Relaxed structures: Fm-3m Ag(111) on P63/mcm Y5Si3(10-10)

22 cells of Ag(111) on 3 of Y5Si3(10-10), with [1-43] along [1-213]; the film is strained by +1.8% and −0.1% in the plane and −0.4% along its normal. The learned potential PET-MAD placed the film on the substrate, for up to three pairs of terminations. DFT then relaxed up to 6 Å on each side of the interface, with the rest of the substrate held and the rest of the film rigid, and the same atoms of each slab alone.

The interface (Ag110Si36Y60), relaxed in r2SCAN+rVV10:
206
Lattice="6.3778 8.4368 0 -12.7556 8.4368 0 0 0 38.4" pbc="T T F"
Si -1.586 2.404 7.061
Si -4.77 6.027 7.063
Si 1.608 6.027 7.063
Si -7.964 10.841 7.061
Si -1.586 10.841 7.061
Si -4.77 14.464 7.063
Y -9.567 8.442 7.471
Y -6.379 8.428 7.471
Y -3.189 8.442 7.471
Y -0.001 8.428 7.471
Y 3.188 8.442 7.471
Y -6.379 16.865 7.471
Y -4.799 3.236 7.902
Y 1.579 3.236 7.902
Y -1.613 5.195 7.901
Y -4.799 11.673 7.902
Y -7.991 13.632 7.901
Y -1.613 13.632 7.901
Si -7.978 7.477 9.828
Si -1.6 7.477 9.828
Si 4.777 7.477 9.828
Si -11.165 9.392 9.829
Si -4.787 9.392 9.829
Si 1.591 9.392 9.829
Y -1.597 2.166 9.862
Y -4.785 6.266 9.861
Y 1.593 6.266 9.861
Y -7.975 10.603 9.862
Y -1.597 10.603 9.862
Y -4.785 14.703 9.861
Y -4.788 3.198 11.615
Y 1.59 3.198 11.615
Y -1.594 5.238 11.614
Y -4.788 11.635 11.615
Y -7.972 13.675 11.614
Y -1.594 13.675 11.614
Y 0 0 12.27
Y -9.567 8.437 12.27
Y -6.378 8.437 12.27
Y -3.189 8.437 12.27
Y 0 8.437 12.27
Y 3.189 8.437 12.27
Si -1.594 2.557 12.713
Si -4.783 5.88 12.713
Si 1.594 5.88 12.713
Si -7.972 10.993 12.713
Si -1.594 10.993 12.713
Si -4.783 14.317 12.713
Si -7.972 6.775 14.263
Si -1.594 6.775 14.263
Si 4.783 6.775 14.263
Si -11.161 10.099 14.263
Si -4.783 10.099 14.263
Si 1.594 10.099 14.263
Y -6.378 4.218 14.706
Y -3.189 4.218 14.706
Y 0 4.218 14.706
Y 3.189 4.218 14.706
Y -6.378 12.655 14.706
Y -3.189 12.655 14.706
Y -11.159 7.404 15.359
Y -4.792 7.403 15.358
Y 1.6 7.398 15.363
Y -7.978 9.477 15.363
Y -1.588 9.471 15.359
Y 4.778 9.47 15.36
Si -1.606 3.288 17.109
Si 1.598 5.14 17.12
Si -4.817 5.157 17.128
Y -7.97 6.433 17.125
Y -1.632 6.424 17.12
Y 4.79 6.426 17.135
Y 1.587 10.442 17.125
Y -11.172 10.451 17.133
Y -4.748 10.451 17.12
Si -7.978 11.736 17.122
Si -1.562 11.717 17.128
Si -4.773 13.587 17.11
Y -11.151 7.397 19.12
Y -4.823 7.415 19.117
Y 1.58 7.352 19.118
Y -7.952 9.524 19.12
Y -1.556 9.458 19.124
Y 4.771 9.483 19.126
Y -3.218 4.209 19.411
Y 3.185 4.22 19.447
Y -0.035 4.252 19.405
Y -6.349 12.631 19.407
Y -3.163 12.658 19.412
Y -6.381 4.223 19.472
Si -1.767 6.643 19.898
Si -8.074 6.725 19.884
Si 4.873 6.677 19.909
Si 1.675 10.144 19.885
Si -11.264 10.205 19.906
Si -4.617 10.233 19.894
Ag -3.094 2.242 21.876
Ag -0.316 2.494 21.878
Ag 1.059 5.396 21.928
Ag -6.581 6.613 21.908
Ag -3.647 7.083 21.907
Ag -0.745 7.657 21.944
Ag -5.666 9.268 21.942
Ag -2.744 9.853 21.911
Ag 0.18 10.322 21.912
Ag -7.483 11.502 21.919
Ag -6.099 14.402 21.89
Ag -3.32 14.661 21.873
Ag -1.815 4.889 22.008
Ag 3.826 5.6 22.04
Ag 2.096 8.101 21.99
Ag 4.935 8.261 22.001
Ag -11.349 8.632 21.987
Ag -8.52 8.809 21.997
Ag -10.239 11.297 22.035
Ag -4.59 12.013 22.007
Ag -4.818 4.478 22.058
Ag -1.567 12.468 22.06
Ag -0.118 0.868 24.32
Ag -1.849 3.17 24.273
Ag 1.004 3.574 24.297
Ag -6.51 5.023 24.337
Ag -3.549 5.458 24.347
Ag -0.653 5.889 24.334
Ag 2.224 6.279 24.327
Ag -8.254 7.276 24.321
Ag -5.335 7.697 24.279
Ag -2.436 8.143 24.287
Ag 0.474 8.557 24.315
Ag 3.397 8.946 24.334
Ag -9.992 9.64 24.349
Ag -7.118 9.979 24.31
Ag -4.241 10.394 24.334
Ag -1.319 10.783 24.311
Ag 1.628 11.198 24.311
Ag -8.865 12.344 24.319
Ag -6.017 12.705 24.301
Ag -3.107 13.077 24.327
Ag -4.778 15.406 24.284
Ag -7.641 15.048 24.356
Ag -1.703 1.471 26.65
Ag 1.196 1.854 26.65
Ag -3.442 3.772 26.65
Ag -0.543 4.155 26.65
Ag 2.356 4.539 26.65
Ag -8.081 5.689 26.65
Ag -5.182 6.073 26.65
Ag -2.283 6.456 26.65
Ag 0.616 6.84 26.65
Ag 3.515 7.223 26.65
Ag -9.82 7.99 26.65
Ag -6.921 8.373 26.65
Ag -4.022 8.757 26.65
Ag -1.123 9.141 26.65
Ag 1.776 9.524 26.65
Ag -8.661 10.675 26.65
Ag -5.762 11.058 26.65
Ag -2.863 11.441 26.65
Ag 0.036 11.825 26.65
Ag -7.501 13.359 26.65
Ag -4.602 13.742 26.65
Ag -6.341 16.043 26.65
Ag -0.355 2.486 28.987
Ag -4.994 4.403 28.987
Ag -2.095 4.787 28.987
Ag 0.805 5.17 28.987
Ag 3.704 5.554 28.987
Ag -6.733 6.704 28.987
Ag -3.834 7.088 28.987
Ag -0.935 7.471 28.987
Ag 1.964 7.855 28.987
Ag 4.863 8.238 28.987
Ag -11.371 8.622 28.987
Ag -8.472 9.005 28.987
Ag -5.573 9.389 28.987
Ag -2.674 9.772 28.987
Ag 0.225 10.156 28.987
Ag 3.124 10.539 28.987
Ag -10.212 11.306 28.987
Ag -7.313 11.69 28.987
Ag -4.414 12.073 28.987
Ag -1.515 12.457 28.987
Ag -6.153 14.374 28.987
Ag -3.254 14.758 28.987
Ag -0.168 0.823 31.331
Ag -1.907 3.124 31.331
Ag 0.992 3.508 31.331
Ag -6.546 5.042 31.331
Ag -3.647 5.425 31.331
Ag -0.748 5.809 31.331
Ag 2.151 6.192 31.331
Ag -8.285 7.343 31.331
Ag -5.386 7.726 31.331
Ag -2.487 8.11 31.331
Ag 0.412 8.493 31.331
Ag 3.311 8.877 31.331
Ag -10.024 9.644 31.331
Ag -7.126 10.027 31.331
Ag -4.226 10.411 31.331
Ag -1.328 10.794 31.331
Ag 1.571 11.178 31.331
Ag -8.865 12.328 31.331
Ag -5.966 12.712 31.331
Ag -3.067 13.095 31.331
Ag -7.705 15.012 31.331
Ag -4.806 15.396 31.331

The strained slab of Fm-3m Ag(111) alone (Ag110), relaxed in r2SCAN+rVV10:
110
Lattice="6.3778 8.4368 0 -12.7556 8.4368 0 0 0 22.4" pbc="T T F"
Ag -3.2 2.133 6.523
Ag -0.303 2.519 6.524
Ag -4.942 4.436 6.525
Ag -2.043 4.82 6.524
Ag 0.855 5.204 6.524
Ag 3.758 5.588 6.524
Ag -9.579 6.351 6.526
Ag -6.682 6.738 6.524
Ag -3.783 7.121 6.524
Ag -0.884 7.505 6.524
Ag 2.019 7.886 6.524
Ag 4.919 8.271 6.524
Ag -11.315 8.655 6.526
Ag -8.425 9.038 6.523
Ag -5.522 9.421 6.525
Ag -2.623 9.804 6.524
Ag 0.278 10.187 6.525
Ag -10.16 11.34 6.524
Ag -7.26 11.722 6.526
Ag -4.362 12.106 6.524
Ag -1.463 12.488 6.524
Ag -6.1 14.406 6.527
Ag -0.123 0.845 8.868
Ag -1.863 3.148 8.867
Ag 1.035 3.53 8.868
Ag -6.501 5.062 8.868
Ag -3.602 5.45 8.867
Ag -0.704 5.832 8.867
Ag 2.195 6.214 8.867
Ag -8.241 7.364 8.868
Ag -5.344 7.747 8.867
Ag -2.442 8.132 8.868
Ag 0.457 8.514 8.867
Ag 3.356 8.899 8.867
Ag -9.979 9.668 8.869
Ag -7.082 10.049 8.866
Ag -4.183 10.432 8.868
Ag -1.283 10.816 8.866
Ag 1.617 11.2 8.867
Ag -8.82 12.351 8.867
Ag -5.921 12.734 8.869
Ag -3.023 13.116 8.868
Ag -7.661 15.035 8.868
Ag -4.761 15.419 8.869
Ag -1.69 1.47 11.196
Ag 1.209 1.853 11.196
Ag -3.43 3.771 11.196
Ag -0.53 4.154 11.196
Ag 2.369 4.538 11.196
Ag -8.068 5.688 11.196
Ag -5.169 6.072 11.196
Ag -2.27 6.455 11.196
Ag 0.629 6.839 11.196
Ag 3.528 7.222 11.196
Ag -9.807 7.989 11.196
Ag -6.908 8.373 11.196
Ag -4.009 8.756 11.196
Ag -1.11 9.14 11.196
Ag 1.789 9.523 11.196
Ag -8.648 10.674 11.196
Ag -5.749 11.057 11.196
Ag -2.85 11.441 11.196
Ag 0.049 11.824 11.196
Ag -7.488 13.358 11.196
Ag -4.589 13.742 11.196
Ag -6.329 16.043 11.196
Ag -0.342 2.485 13.533
Ag -4.981 4.403 13.533
Ag -2.082 4.786 13.533
Ag 0.817 5.17 13.533
Ag 3.716 5.553 13.533
Ag -6.72 6.704 13.533
Ag -3.821 7.087 13.533
Ag -0.922 7.471 13.533
Ag 1.977 7.854 13.533
Ag 4.876 8.238 13.533
Ag -11.358 8.621 13.533
Ag -8.459 9.005 13.533
Ag -5.56 9.388 13.533
Ag -2.661 9.771 13.533
Ag 0.238 10.155 13.533
Ag 3.137 10.539 13.533
Ag -10.199 11.305 13.533
Ag -7.3 11.689 13.533
Ag -4.401 12.072 13.533
Ag -1.502 12.456 13.533
Ag -6.14 14.373 13.533
Ag -3.241 14.757 13.533
Ag -0.155 0.823 15.877
Ag -1.894 3.123 15.877
Ag 1.005 3.507 15.877
Ag -6.533 5.041 15.877
Ag -3.634 5.425 15.877
Ag -0.735 5.808 15.877
Ag 2.164 6.191 15.877
Ag -8.272 7.342 15.877
Ag -5.373 7.726 15.877
Ag -2.474 8.109 15.877
Ag 0.425 8.492 15.877
Ag 3.324 8.876 15.877
Ag -10.012 9.643 15.877
Ag -7.113 10.026 15.877
Ag -4.214 10.41 15.877
Ag -1.315 10.793 15.877
Ag 1.584 11.177 15.877
Ag -8.852 12.327 15.877
Ag -5.953 12.711 15.877
Ag -3.054 13.094 15.877
Ag -7.692 15.012 15.877
Ag -4.793 15.395 15.877

The interface (Ag110Si36Y60), relaxed in r2SCAN+rVV10:
206
Lattice="6.3778 8.4368 0 -12.7556 8.4368 0 0 0 38.4" pbc="T T F"
Y 1.583 2.402 6.972
Y -7.967 6.036 6.974
Y -1.589 6.036 6.974
Y -4.795 10.839 6.972
Y 1.583 10.839 6.972
Y -7.967 14.473 6.974
Si -1.599 3.218 7.165
Si -4.786 5.213 7.17
Si 1.592 5.213 7.17
Si -7.977 11.655 7.165
Si -1.599 11.655 7.165
Si -4.786 13.65 7.17
Y -11.163 7.401 8.809
Y -4.786 7.401 8.809
Y 1.592 7.401 8.809
Y -7.974 9.471 8.807
Y -1.597 9.471 8.807
Y 4.781 9.471 8.807
Y -3.187 4.219 9.503
Y 0.001 4.215 9.505
Y 3.19 4.219 9.503
Y -6.377 12.652 9.505
Y -3.187 12.656 9.503
Y 0.001 12.652 9.505
Si -7.971 6.79 9.796
Si -1.593 6.79 9.796
Si 4.784 6.79 9.796
Si -11.155 10.083 9.793
Si -4.778 10.083 9.793
Si 1.6 10.083 9.793
Si -1.594 2.544 11.466
Si -4.784 5.892 11.467
Si 1.594 5.892 11.467
Si -7.972 10.981 11.466
Si -1.594 10.981 11.466
Si -4.784 14.329 11.467
Y 0 0 11.885
Y -9.567 8.437 11.885
Y -6.378 8.437 11.885
Y -3.189 8.437 11.885
Y 0 8.437 11.885
Y 3.189 8.437 11.885
Y -4.783 3.192 12.542
Y 1.594 3.192 12.542
Y -1.594 5.245 12.542
Y -4.783 11.629 12.542
Y -7.972 13.682 12.542
Y -1.594 13.682 12.542
Y -1.594 2.165 14.321
Y -4.783 6.272 14.321
Y 1.594 6.272 14.321
Si -7.972 7.542 14.321
Si -1.594 7.542 14.321
Si 4.783 7.542 14.321
Si -11.161 9.332 14.321
Si -4.783 9.332 14.321
Si 1.594 9.332 14.321
Y -7.972 10.602 14.321
Y -1.594 10.602 14.321
Y -4.783 14.709 14.321
Y 1.517 3.201 16.102
Y -1.688 5.229 16.087
Y -4.851 11.62 16.139
Y 1.505 11.628 16.098
Y -8.042 13.68 16.102
Y -1.688 13.678 16.126
Y 0.015 8.295 16.734
Y -3.172 8.548 16.732
Y 3.202 8.566 16.747
Y -6.365 16.757 16.747
Y -6.369 8.307 16.782
Y -9.553 8.577 16.752
Si -1.451 2.562 17.216
Si -4.635 5.854 17.198
Si 1.756 5.878 17.212
Si -7.831 11.015 17.229
Si -1.45 10.997 17.234
Si -4.624 14.306 17.232
Si -1.714 6.754 18.653
Si 4.67 6.782 18.694
Si -11.305 10.121 18.698
Si -4.873 10.056 18.748
Si 1.455 10.093 18.683
Si -8.131 6.785 18.763
Y -3.191 3.989 19.208
Y -6.354 4.436 19.175
Y -0.003 4.448 19.165
Y -9.587 12.492 19.184
Y -6.367 12.861 19.198
Y -3.157 12.452 19.255
Y -1.471 1.004 19.748
Y -4.566 7.354 19.72
Y 1.752 7.449 19.749
Y -11.084 7.478 19.707
Y -1.43 9.364 19.717
Y -7.819 9.453 19.733
Ag 4.438 6.148 21.329
Ag 1.112 10.582 21.35
Ag -4.814 9.92 21.474
Ag -8.816 6.73 21.628
Ag 0.434 2.851 21.846
Ag -1.384 5.367 21.809
Ag -4.36 4.941 21.879
Ag 1.551 5.48 21.923
Ag -2.416 2.738 22.005
Ag -0.815 12.834 22.03
Ag -10.47 9.129 22.09
Ag -9.377 11.746 22.059
Ag -6.644 12.056 22.051
Ag -3.767 12.554 22.118
Ag -5.526 14.639 22.131
Ag -6.074 7.154 22.18
Ag -2.999 7.686 22.182
Ag -0.085 7.976 22.154
Ag 2.909 8.488 22.211
Ag 5.826 8.59 22.286
Ag -1.982 10.362 22.262
Ag -7.653 9.419 22.453
Ag -4.06 3.195 24.29
Ag -2.908 5.854 24.349
Ag 2.893 6.626 24.315
Ag -10.446 7.385 24.329
Ag 0.623 1.335 24.442
Ag -1.126 3.624 24.353
Ag 1.738 3.97 24.364
Ag -5.787 5.457 24.407
Ag 0.003 6.24 24.369
Ag -4.669 8.208 24.393
Ag 1.194 8.989 24.41
Ag -0.515 11.253 24.428
Ag -8.136 12.814 24.38
Ag -2.33 13.535 24.366
Ag -7.594 7.694 24.503
Ag -1.709 8.577 24.478
Ag 4.118 9.402 24.475
Ag -9.301 10.134 24.505
Ag -6.321 10.524 24.485
Ag -3.524 10.864 24.453
Ag -5.242 13.15 24.472
Ag -7.007 15.409 24.466
Ag -0.993 1.913 26.746
Ag -5.632 3.831 26.746
Ag -2.733 4.214 26.746
Ag 0.166 4.598 26.746
Ag 3.065 4.981 26.746
Ag -7.371 6.132 26.746
Ag -4.472 6.515 26.746
Ag -1.573 6.899 26.746
Ag 1.326 7.282 26.746
Ag 4.225 7.666 26.746
Ag -12.009 8.049 26.746
Ag -9.11 8.433 26.746
Ag -6.212 8.816 26.746
Ag -3.313 9.2 26.746
Ag -0.413 9.583 26.746
Ag 2.485 9.966 26.746
Ag -10.85 10.733 26.746
Ag -7.951 11.117 26.746
Ag -5.052 11.501 26.746
Ag -2.153 11.884 26.746
Ag -6.791 13.802 26.746
Ag -3.892 14.185 26.746
Ag -2.544 2.545 29.083
Ag 0.355 2.928 29.083
Ag -4.284 4.846 29.083
Ag -1.385 5.229 29.083
Ag 1.514 5.613 29.083
Ag 4.413 5.996 29.083
Ag -8.922 6.763 29.083
Ag -6.023 7.147 29.083
Ag -3.124 7.53 29.083
Ag -0.225 7.914 29.083
Ag 2.674 8.297 29.083
Ag 5.573 8.681 29.083
Ag -10.662 9.064 29.083
Ag -7.763 9.448 29.083
Ag -4.864 9.831 29.083
Ag -1.965 10.215 29.083
Ag 0.934 10.598 29.083
Ag -9.502 11.749 29.083
Ag -6.603 12.132 29.083
Ag -3.704 12.516 29.083
Ag -0.805 12.899 29.083
Ag -5.443 14.817 29.083
Ag 0.542 1.266 31.427
Ag -4.097 3.183 31.427
Ag -1.198 3.567 31.427
Ag 1.701 3.95 31.427
Ag -5.836 5.484 31.427
Ag -2.937 5.868 31.427
Ag -0.038 6.251 31.427
Ag 2.861 6.635 31.427
Ag -10.474 7.402 31.427
Ag -7.575 7.785 31.427
Ag -4.676 8.169 31.427
Ag -1.777 8.552 31.427
Ag 1.122 8.936 31.427
Ag 4.021 9.319 31.427
Ag -9.315 10.086 31.427
Ag -6.416 10.47 31.427
Ag -3.517 10.853 31.427
Ag -0.618 11.237 31.427
Ag -8.155 12.771 31.427
Ag -5.256 13.154 31.427
Ag -2.357 13.538 31.427
Ag -6.996 15.455 31.427

The interface (Ag110Si36Y60), relaxed in r2SCAN+rVV10:
206
Lattice="6.3778 8.4368 0 -12.7556 8.4368 0 0 0 38.4" pbc="T T F"
Y -1.595 1.085 7.062
Y -4.78 7.353 7.059
Y 1.597 7.353 7.059
Y -7.973 9.522 7.062
Y -1.595 9.522 7.062
Y -4.78 15.79 7.059
Y -6.375 4.222 7.635
Y -3.182 4.218 7.628
Y 0.003 4.222 7.635
Y -9.56 12.655 7.628
Y -6.375 12.659 7.635
Y -3.182 12.655 7.628
Si -7.974 6.803 7.91
Si -1.596 6.803 7.91
Si 4.782 6.803 7.91
Si -11.155 10.066 7.904
Si -4.778 10.066 7.904
Si 1.6 10.066 7.904
Si -1.594 2.568 9.562
Si -4.777 5.871 9.563
Si 1.601 5.871 9.563
Si -7.971 11.005 9.562
Si -1.594 11.005 9.562
Si -4.777 14.307 9.563
Y -12.753 8.436 10.002
Y -9.564 8.44 10.004
Y -6.375 8.436 10.002
Y -3.186 8.44 10.004
Y 0.002 8.436 10.002
Y 3.192 8.44 10.004
Y -4.784 3.181 10.659
Y 1.594 3.181 10.659
Y -1.596 5.257 10.66
Y -4.784 11.618 10.659
Y -7.974 13.694 10.66
Y -1.596 13.694 10.66
Y -1.594 2.165 12.432
Y -4.783 6.272 12.432
Y 1.594 6.272 12.432
Si -7.972 7.542 12.432
Si -1.594 7.542 12.432
Si 4.783 7.542 12.432
Si -11.161 9.332 12.432
Si -4.783 9.332 12.432
Si 1.594 9.332 12.432
Y -7.972 10.602 12.432
Y -1.594 10.602 12.432
Y -4.783 14.709 12.432
Y -4.783 3.192 14.211
Y 1.594 3.192 14.211
Y -1.594 5.245 14.211
Y -4.783 11.629 14.211
Y -7.972 13.682 14.211
Y -1.594 13.682 14.211
Y 0 0 14.868
Y -9.567 8.437 14.868
Y -6.378 8.437 14.868
Y -3.189 8.437 14.868
Y 0 8.437 14.868
Y 3.189 8.437 14.868
Si -1.598 2.539 15.318
Si -4.788 5.882 15.288
Si 1.605 5.899 15.323
Si -7.969 10.994 15.293
Si -1.587 10.981 15.307
Si -4.79 14.331 15.307
Si -7.984 6.803 16.857
Si -1.609 6.83 16.866
Si 4.784 6.816 16.917
Si -11.143 10.051 16.863
Si -4.778 10.079 16.858
Si 1.588 10.058 16.91
Y 0.003 4.222 17.248
Y -6.392 4.23 17.258
Y -3.198 4.215 17.273
Y -9.555 12.665 17.287
Y -6.364 12.656 17.26
Y -3.189 12.654 17.255
Y -4.814 7.404 17.879
Y -7.931 9.477 17.893
Y -1.515 9.493 18.015
Y -4.848 15.822 18.005
Y 1.599 7.409 18.119
Y 4.775 9.467 18.099
Si -1.502 3.39 19.559
Si 1.482 5.045 19.606
Si -4.849 5.24 19.578
Y -1.751 6.273 19.645
Y -10.992 10.596 19.644
Si -7.9 11.648 19.589
Si -1.602 11.783 19.592
Si -4.777 13.542 19.59
Y -8.064 6.268 19.657
Y -4.697 10.62 19.662
Y 1.575 10.745 19.701
Y -7.945 14.581 19.718
Ag -5.387 7.428 21.009
Ag -7.354 9.49 21.06
Ag -0.262 0.399 21.246
Ag 0.288 8.122 21.171
Ag 3.213 8.494 21.221
Ag -1.502 10.274 21.671
Ag -4.855 15.079 21.659
Ag -6.616 4.506 21.804
Ag -6.127 12.414 21.799
Ag -3.173 12.668 21.769
Ag -2.012 2.651 21.892
Ag -3.777 4.96 21.92
Ag 2.062 5.922 21.902
Ag -8.955 11.975 21.93
Ag -2.664 7.726 22.019
Ag -10.081 9.167 22.016
Ag 0.88 3.2 22.128
Ag -0.844 5.352 22.165
Ag -8.219 7.062 22.291
Ag -4.514 9.817 22.293
Ag 1.457 10.581 22.395
Ag -7.78 14.871 22.402
Ag 4.539 9.366 24.126
Ag -5.358 5.649 24.215
Ag -1.182 8.738 24.202
Ag -4.709 13.336 24.177
Ag 1.064 1.419 24.264
Ag 2.261 4.125 24.329
Ag -2.434 6.014 24.326
Ag 0.477 6.404 24.32
Ag -8.763 10.251 24.268
Ag -5.937 10.735 24.347
Ag -2.976 11.015 24.265
Ag -7.619 12.94 24.337
Ag -1.832 13.659 24.294
Ag -3.521 3.354 24.36
Ag -0.699 3.649 24.395
Ag 3.3 6.778 24.401
Ag -9.915 7.559 24.373
Ag -6.902 8.071 24.354
Ag -4.096 8.259 24.433
Ag 1.659 8.974 24.427
Ag -0.153 11.414 24.366
Ag -6.31 15.68 24.403
Ag -0.489 2.055 26.662
Ag -5.127 3.973 26.662
Ag -2.228 4.356 26.662
Ag 0.671 4.739 26.662
Ag 3.57 5.123 26.662
Ag -6.866 6.274 26.662
Ag -3.967 6.657 26.662
Ag -1.068 7.04 26.662
Ag 1.831 7.424 26.662
Ag 4.73 7.808 26.662
Ag -11.505 8.191 26.662
Ag -8.606 8.575 26.662
Ag -5.707 8.958 26.662
Ag -2.808 9.342 26.662
Ag 0.091 9.725 26.662
Ag 2.99 10.109 26.662
Ag -10.345 10.875 26.662
Ag -7.446 11.259 26.662
Ag -4.547 11.642 26.662
Ag -1.648 12.026 26.662
Ag -6.287 13.943 26.662
Ag -3.387 14.327 26.662
Ag -0.3 0.386 28.999
Ag -2.04 2.687 28.999
Ag 0.859 3.07 28.999
Ag -6.678 4.604 28.999
Ag -3.779 4.988 28.999
Ag -0.88 5.371 28.999
Ag 2.019 5.755 28.999
Ag -8.417 6.905 28.999
Ag -5.518 7.289 28.999
Ag -2.619 7.672 28.999
Ag 0.28 8.056 28.999
Ag 3.179 8.439 28.999
Ag -10.157 9.206 28.999
Ag -7.258 9.59 28.999
Ag -4.359 9.973 28.999
Ag -1.46 10.357 28.999
Ag 1.439 10.74 28.999
Ag -8.997 11.891 28.999
Ag -6.098 12.274 28.999
Ag -3.199 12.658 28.999
Ag -7.838 14.575 28.999
Ag -4.939 14.959 28.999
Ag 1.047 1.408 31.343
Ag -3.592 3.325 31.343
Ag -0.693 3.709 31.343
Ag 2.206 4.092 31.343
Ag -5.331 5.626 31.343
Ag -2.432 6.01 31.343
Ag 0.467 6.393 31.343
Ag 3.366 6.777 31.343
Ag -9.97 7.544 31.343
Ag -7.071 7.927 31.343
Ag -4.172 8.311 31.343
Ag -1.273 8.694 31.343
Ag 1.626 9.078 31.343
Ag 4.525 9.461 31.343
Ag -8.81 10.228 31.343
Ag -5.911 10.612 31.343
Ag -3.012 10.995 31.343
Ag -0.113 11.379 31.343
Ag -7.65 12.912 31.343
Ag -4.751 13.296 31.343
Ag -1.852 13.68 31.343
Ag -6.491 15.597 31.343
